Relaxed structures from a DFT study of Sb on Ga's site at the coherent twin boundary on (111) in GaSb (F-43m)

They can include metastable forms and reference structures, such as a clean host or a free molecule. Learned potentials proposed many of the starting structures, and made any amorphous part.

A guest at one site (Ga119Sb121), relaxed in r2SCAN:
240
Lattice="13.009 -7.5107 0 0 15.0215 0 0 0 35.4334" pbc="T T T"
Sb 10.841 -3.758 2.632
Sb 4.336 -0.002 2.632
Sb 8.673 -0.002 2.615
Sb 2.168 3.753 2.633
Sb 6.505 3.753 2.631
Sb 10.842 3.754 2.633
Sb 0 7.508 2.631
Sb 4.337 7.509 2.615
Sb 8.674 7.509 2.632
Sb 2.168 11.265 2.632
Sb 6.504 11.264 2.631
Sb 0 15.019 2.633
Ga 8.673 -5.009 3.513
Ga 2.169 -1.253 3.517
Ga 6.51 -1.251 3.504
Ga 10.837 -1.251 3.504
Ga 0.001 2.501 3.517
Ga 4.338 2.502 3.513
Ga 8.674 2.497 3.504
Ga 2.174 6.26 3.504
Ga 6.501 6.26 3.504
Ga 10.842 6.257 3.517
Ga 0.001 10.012 3.513
Ga 4.337 10.007 3.504
Sb 6.515 -1.251 6.154
Sb 10.834 -1.247 6.153
Sb 0 2.507 6.168
Sb 4.338 2.502 6.166
Sb 8.671 2.492 6.154
Sb 2.176 6.264 6.154
Sb 6.496 6.259 6.154
Sb 10.837 6.254 6.169
Sb 0.001 10.011 6.166
Sb 4.339 10.003 6.153
Sb 8.672 10.013 6.166
Sb 2.173 13.765 6.169
Ga 4.355 -2.515 7.026
Ga 0.001 5.026 7.026
Ga 8.656 4.996 7.026
Ga 10.841 -6.26 7.051
Ga 8.676 -2.505 7.053
Ga 6.505 1.248 7.053
Ga 2.17 1.251 7.051
Ga 10.84 1.252 7.053
Ga 4.335 5.006 7.053
Ga 2.171 8.763 7.053
Ga 6.506 8.759 7.053
Ga 0.001 12.515 7.051
Sb 8.674 -2.503 9.727
Sb 6.506 1.247 9.728
Sb 10.838 1.25 9.727
Sb 2.175 1.253 9.726
Sb 0 5.033 9.691
Sb 4.335 5.008 9.727
Sb 8.649 4.991 9.691
Sb 2.171 8.76 9.727
Sb 6.503 8.757 9.727
Sb 10.834 8.765 9.725
Sb 0 12.507 9.725
Sb 4.361 12.501 9.691
Ga 6.504 -1.255 10.62
Ga 10.841 -1.253 10.619
Ga -0.001 2.533 10.551
Ga 4.342 2.505 10.617
Ga 8.671 2.501 10.619
Ga 10.814 6.241 10.55
Ga 2.167 6.257 10.62
Ga 6.504 6.255 10.619
Ga -0.001 10.004 10.617
Ga 4.337 10.011 10.619
Ga 8.665 10.016 10.617
Ga 2.195 13.751 10.55
Sb 13.007 -4.755 13.173
Sb 10.625 6.132 13.174
Sb 2.387 13.639 13.173
Sb 6.531 -1.262 13.274
Sb 10.834 -1.226 13.272
Sb 4.339 2.503 13.271
Sb 8.653 2.482 13.273
Sb 6.479 6.249 13.273
Sb 2.175 6.284 13.274
Sb 0 10.009 13.272
Sb 4.357 9.991 13.273
Sb 8.67 10.014 13.272
Ga 10.802 -3.709 14.169
Sb 0.002 -0.001 14.181
Ga 4.395 0.006 14.169
Ga 8.674 -0.002 14.166
Ga 10.819 3.698 14.17
Ga 2.205 3.8 14.169
Ga 6.505 3.753 14.165
Ga -0.001 7.507 14.165
Ga 4.338 7.509 14.166
Ga 8.614 7.517 14.17
Ga 2.191 11.206 14.169
Ga 6.503 11.264 14.165
Sb 10.842 -3.754 16.825
Sb 4.337 -0.006 16.824
Sb 8.672 -0.002 16.824
Sb 2.166 3.756 16.824
Sb 6.501 3.751 16.821
Sb 10.836 3.752 16.825
Sb -0.001 7.512 16.821
Sb 4.336 7.508 16.824
Sb 8.67 7.505 16.825
Sb 2.172 11.263 16.825
Sb 6.507 11.261 16.821
Sb 13.006 7.507 17.133
Ga 8.671 -2.505 17.712
Ga 6.505 1.249 17.712
Ga 10.838 1.247 17.713
Ga -0.001 5.011 17.712
Ga 4.336 5.005 17.712
Ga 8.666 5.001 17.712
Ga 2.168 8.758 17.712
Ga 6.501 8.759 17.713
Ga 4.341 12.512 17.712
Ga 2.209 1.273 17.768
Ga 10.795 8.786 17.769
Ga -0.001 12.463 17.769
Sb 8.669 -2.506 20.368
Sb 10.841 1.247 20.368
Sb 2.191 1.263 20.407
Sb 6.505 1.252 20.368
Sb -0.001 5.006 20.366
Sb 4.338 5.004 20.368
Sb 8.671 5.004 20.366
Sb 2.166 8.758 20.368
Sb 6.502 8.763 20.368
Sb 10.816 8.774 20.408
Sb -0.001 12.487 20.408
Sb 4.337 12.515 20.366
Ga 6.504 -1.252 21.249
Ga 10.837 -1.256 21.249
Ga 8.673 2.499 21.249
Ga 2.169 6.255 21.249
Ga 6.503 6.259 21.249
Ga 4.333 10.01 21.249
Ga 13.007 -5.007 21.252
Ga 4.354 2.512 21.281
Ga 10.837 6.255 21.252
Ga -0.001 9.989 21.282
Ga 8.652 10.023 21.282
Ga 2.169 13.765 21.252
Sb 6.503 -1.253 23.902
Sb 10.84 -1.255 23.902
Sb -0.001 2.504 23.904
Sb 4.347 2.508 23.925
Sb 8.673 2.502 23.902
Sb 2.168 6.256 23.902
Sb 6.504 6.257 23.902
Sb 10.838 6.256 23.905
Sb -0.001 9.998 23.925
Sb 4.335 10.012 23.902
Sb 8.66 10.019 23.925
Sb 2.169 13.766 23.904
Ga 10.838 -3.757 24.793
Ga 4.337 -0.002 24.792
Ga 8.671 -0.002 24.79
Ga 13.008 -0.014 24.803
Ga 2.168 3.754 24.792
Ga 6.513 3.758 24.803
Ga 10.839 3.751 24.793
Ga 4.335 7.508 24.79
Ga 8.67 7.509 24.792
Ga 2.167 11.262 24.793
Ga 6.493 11.269 24.803
Ga -0.001 15.019 24.787
Sb 10.841 -3.757 27.462
Sb 4.337 -0.003 27.462
Sb 8.673 -0.002 27.461
Sb 2.168 3.754 27.462
Sb 6.509 3.756 27.47
Sb 10.84 3.753 27.462
Sb 0 7.503 27.47
Sb 4.336 7.509 27.461
Sb 8.672 7.508 27.462
Sb 2.169 11.264 27.462
Sb 6.499 11.267 27.47
Sb 0 15.02 27.459
Ga 8.672 -5.008 28.344
Ga 2.168 -1.253 28.347
Ga 0.001 2.501 28.347
Ga 4.338 2.502 28.344
Ga 10.842 6.258 28.347
Ga 0.001 10.012 28.344
Ga 6.505 -1.251 28.351
Ga 10.839 -1.255 28.351
Ga 8.675 2.501 28.351
Ga 2.171 6.256 28.351
Ga 6.505 6.26 28.351
Ga 4.335 10.012 28.351
Sb 6.504 -1.253 31
Sb 10.839 -1.254 31
Sb 0 2.501 30.997
Sb 4.335 2.501 30.994
Sb 8.673 2.501 31
Sb 2.169 6.256 31
Sb 6.504 6.258 31
Sb 10.841 6.257 30.996
Sb 0 10.013 30.994
Sb 4.335 10.011 31
Sb 8.673 10.012 30.994
Sb 2.167 13.768 30.997
Ga 8.672 -2.508 31.877
Ga 2.168 1.25 31.878
Ga 6.503 1.251 31.877
Ga 10.843 1.251 31.877
Ga 0 5.005 31.878
Ga 4.337 5.003 31.877
Ga 8.673 5.006 31.878
Ga 2.166 8.761 31.877
Ga 6.506 8.762 31.877
Ga 10.841 8.761 31.878
Ga 0 12.516 31.878
Ga 4.336 12.516 31.878
Sb 8.673 -2.508 34.528
Sb 2.168 1.249 34.53
Sb 6.502 1.251 34.528
Sb 10.843 1.251 34.528
Sb 0 5.004 34.531
Sb 4.336 5.002 34.528
Sb 8.673 5.005 34.531
Sb 2.166 8.762 34.528
Sb 6.507 8.761 34.528
Sb 10.841 8.76 34.53
Sb 0 12.516 34.53
Sb 4.336 12.516 34.531
Ga 10.842 -3.758 35.413
Ga 4.336 -0.002 35.413
Ga 8.673 -0.002 35.399
Ga 2.168 3.753 35.413
Ga 6.505 3.754 35.412
Ga 10.842 3.754 35.413
Ga 0.001 7.509 35.412
Ga 4.337 7.509 35.399
Ga 8.674 7.509 35.413
Ga 2.168 11.265 35.413
Ga 6.505 11.264 35.412
Ga 0.001 15.02 35.413

A guest at one site (Ga119Sb121), relaxed in r2SCAN:
240
Lattice="13.009 -7.5107 0 0 15.0215 0 0 0 35.4334" pbc="T T T"
Sb 0.001 15.019 0
Sb 6.504 -3.754 2.643
Sb 10.838 -3.755 2.648
Sb 4.342 0.003 2.648
Sb 8.675 0 2.647
Sb 2.175 3.756 2.648
Sb 6.51 3.757 2.643
Sb 10.846 3.751 2.647
Sb 0.003 7.506 2.643
Sb 4.339 7.51 2.647
Sb 8.673 7.514 2.647
Sb 2.168 11.261 2.647
Sb 0.004 0.001 2.95
Ga 8.669 -5.004 3.535
Ga 6.51 -1.252 3.535
Ga 10.843 -1.25 3.535
Ga 4.345 2.507 3.535
Ga 8.675 2.502 3.535
Ga 2.173 6.261 3.535
Ga 6.506 6.258 3.535
Ga 0.003 10.007 3.535
Ga 4.341 10.013 3.534
Ga 2.216 -1.278 3.588
Ga 0.003 2.556 3.589
Ga 10.802 6.234 3.588
Sb 8.673 -5.007 6.188
Sb 2.195 -1.267 6.226
Sb 6.508 -1.256 6.189
Sb 10.845 -1.25 6.188
Sb 0.002 2.531 6.226
Sb 4.34 2.504 6.188
Sb 8.672 2.504 6.188
Sb 10.819 6.245 6.225
Sb 2.168 6.261 6.189
Sb 6.506 6.255 6.189
Sb 0.002 10.012 6.188
Sb 4.342 10.014 6.188
Ga 10.842 -6.258 7.075
Ga 4.358 -2.516 7.108
Ga 8.678 -2.501 7.074
Ga 6.508 1.248 7.074
Ga 2.172 1.252 7.076
Ga 10.84 1.252 7.074
Ga 0.002 5.029 7.109
Ga 4.337 5.009 7.074
Ga 8.657 4.996 7.108
Ga 2.175 8.763 7.074
Ga 6.506 8.758 7.074
Ga 0.003 12.516 7.076
Sb 10.842 -6.259 9.747
Sb 8.677 -2.504 9.746
Sb 6.506 1.249 9.746
Sb 2.171 1.251 9.747
Sb 10.841 1.252 9.746
Sb 4.336 5.007 9.746
Sb 2.171 8.763 9.746
Sb 6.507 8.76 9.746
Sb 0.002 12.516 9.747
Sb 4.349 -2.511 9.771
Sb 0.002 5.019 9.771
Sb 8.664 5 9.771
Ga 8.673 -5.008 10.633
Ga 2.172 -1.255 10.633
Ga 6.513 -1.251 10.642
Ga 10.837 -1.248 10.643
Ga 0.001 2.505 10.633
Ga 4.338 2.503 10.633
Ga 8.672 2.495 10.642
Ga 2.175 6.263 10.642
Ga 6.498 6.259 10.642
Ga 10.84 6.257 10.633
Ga 0.001 10.012 10.633
Ga 4.34 10.006 10.643
Sb 8.675 -5.008 13.283
Sb 2.17 -1.252 13.283
Sb 6.51 -1.251 13.29
Sb 10.84 -1.251 13.29
Sb 0.002 2.502 13.283
Sb 4.339 2.503 13.283
Sb 8.675 2.499 13.29
Sb 2.174 6.26 13.29
Sb 6.504 6.26 13.29
Sb 10.844 6.259 13.283
Sb 0.002 10.013 13.283
Sb 4.339 10.01 13.29
Ga 6.506 -3.756 14.165
Ga 10.843 -3.757 14.164
Ga 0.002 -0.001 14.166
Ga 4.338 -0.001 14.164
Ga 8.674 -0.001 14.177
Ga 2.17 3.754 14.164
Ga 6.506 3.754 14.165
Ga 10.843 3.755 14.164
Ga 0.002 7.51 14.165
Ga 4.338 7.51 14.177
Ga 8.675 7.51 14.164
Ga 2.17 11.265 14.164
Sb 6.506 -3.756 16.817
Sb 10.843 -3.757 16.817
Sb 0.002 -0.001 16.819
Sb 4.338 -0.001 16.817
Sb 8.675 -0.001 16.826
Sb 2.17 3.754 16.817
Sb 6.507 3.755 16.817
Sb 10.843 3.755 16.817
Sb 0.002 7.509 16.817
Sb 4.338 7.51 16.826
Sb 8.675 7.51 16.817
Sb 2.17 11.265 16.817
Ga 10.842 -6.26 17.7
Ga 4.337 -2.505 17.699
Ga 8.674 -2.507 17.7
Ga 2.17 1.25 17.7
Ga 6.504 1.252 17.7
Ga 10.844 1.251 17.7
Ga 0.001 5.005 17.699
Ga 4.338 5.004 17.7
Ga 8.675 5.006 17.699
Ga 2.167 8.762 17.7
Ga 6.508 8.762 17.7
Ga 0.001 12.517 17.7
Sb 10.842 -6.26 20.353
Sb 4.337 -2.504 20.352
Sb 8.673 -2.507 20.351
Sb 2.17 1.251 20.352
Sb 6.505 1.252 20.351
Sb 10.845 1.251 20.351
Sb 0.002 5.005 20.352
Sb 4.339 5.004 20.351
Sb 8.675 5.006 20.352
Sb 2.167 8.761 20.351
Sb 6.507 8.763 20.351
Sb 0.002 12.516 20.353
Ga 8.674 -5.009 21.237
Ga 2.168 -1.253 21.234
Ga 6.506 -1.251 21.229
Ga 10.84 -1.254 21.229
Ga 0.001 2.501 21.234
Ga 4.337 2.502 21.236
Ga 8.675 2.501 21.229
Ga 2.171 6.257 21.229
Ga 6.505 6.259 21.229
Ga 10.843 6.258 21.234
Ga 0.001 10.013 21.237
Ga 4.336 10.012 21.229
Sb 8.673 -5.008 23.887
Sb 2.169 -1.253 23.885
Sb 10.839 -1.255 23.879
Sb 6.506 -1.25 23.879
Sb 0.001 2.501 23.885
Sb 4.339 2.503 23.887
Sb 8.677 2.5 23.879
Sb 2.173 6.256 23.879
Sb 6.506 6.261 23.879
Sb 10.843 6.258 23.885
Sb 0.001 10.011 23.887
Sb 4.335 10.011 23.879
Ga 10.842 -3.756 24.77
Ga 0.001 -0.002 24.775
Ga 4.338 -0.003 24.77
Ga 8.674 -0.002 24.772
Ga 2.169 3.754 24.77
Ga 6.512 3.757 24.76
Ga 10.84 3.753 24.77
Ga 0.001 7.501 24.759
Ga 4.337 7.509 24.772
Ga 8.673 7.508 24.77
Ga 2.17 11.264 24.77
Ga 6.498 11.268 24.759
Sb 10.841 -3.756 27.44
Sb 6.492 -3.748 27.426
Sb 0.002 -0.001 27.448
Sb 4.34 0.001 27.44
Sb 8.675 -0.001 27.444
Sb 2.173 3.754 27.44
Sb 6.521 3.763 27.426
Sb 10.844 3.752 27.44
Sb 0.002 7.493 27.426
Sb 4.339 7.51 27.444
Sb 8.674 7.512 27.44
Sb 2.17 11.263 27.44
Ga 8.657 -4.997 28.303
Ga 2.174 -1.254 28.327
Ga 6.506 -1.251 28.329
Ga 10.843 -1.255 28.329
Ga 0.003 2.506 28.327
Ga 4.357 2.513 28.304
Ga 8.678 2.504 28.33
Ga 2.172 6.256 28.329
Ga 6.509 6.26 28.33
Ga 10.841 6.257 28.327
Ga 0.003 9.992 28.303
Ga 4.337 10.014 28.329
Sb 8.651 -4.995 30.948
Sb 4.361 2.515 30.949
Sb 0.002 9.985 30.948
Sb 2.177 -1.258 30.981
Sb 6.507 -1.252 30.983
Sb 10.84 -1.253 30.984
Sb 0.001 2.511 30.981
Sb 8.675 2.5 30.984
Sb 2.172 6.257 30.983
Sb 6.505 6.259 30.984
Sb 10.835 6.253 30.981
Sb 4.338 10.011 30.984
Ga 10.816 -6.245 31.802
Ga 2.196 1.265 31.802
Ga 0.002 12.485 31.801
Ga 4.345 -2.509 31.871
Ga 8.674 -2.504 31.87
Ga 6.507 1.251 31.871
Ga 10.843 1.25 31.871
Ga 0.002 5.014 31.871
Ga 4.339 5.006 31.871
Ga 8.668 5.002 31.87
Ga 2.171 8.76 31.87
Ga 6.507 8.761 31.871
Sb 10.623 -6.131 34.428
Sb 2.388 1.376 34.429
Sb 0.004 12.261 34.427
Sb 4.341 -2.506 34.528
Sb 8.654 -2.484 34.527
Sb 10.836 1.224 34.529
Sb 6.533 1.258 34.528
Sb 0.002 5.01 34.528
Sb 4.358 5.025 34.528
Sb 8.672 5.005 34.527
Sb 2.178 8.733 34.527
Sb 6.479 8.768 34.529
Ga 6.509 -3.757 35.42
Ga 10.82 -3.698 35.426
Ga 4.398 -0.01 35.426
Ga 8.674 -0.002 35.423
Ga 10.806 3.707 35.425
Ga 2.192 3.81 35.426
Ga 6.505 3.753 35.42
Ga 0.003 7.512 35.42
Ga 4.338 7.508 35.423
Ga 8.615 7.501 35.425
Ga 2.209 11.216 35.425
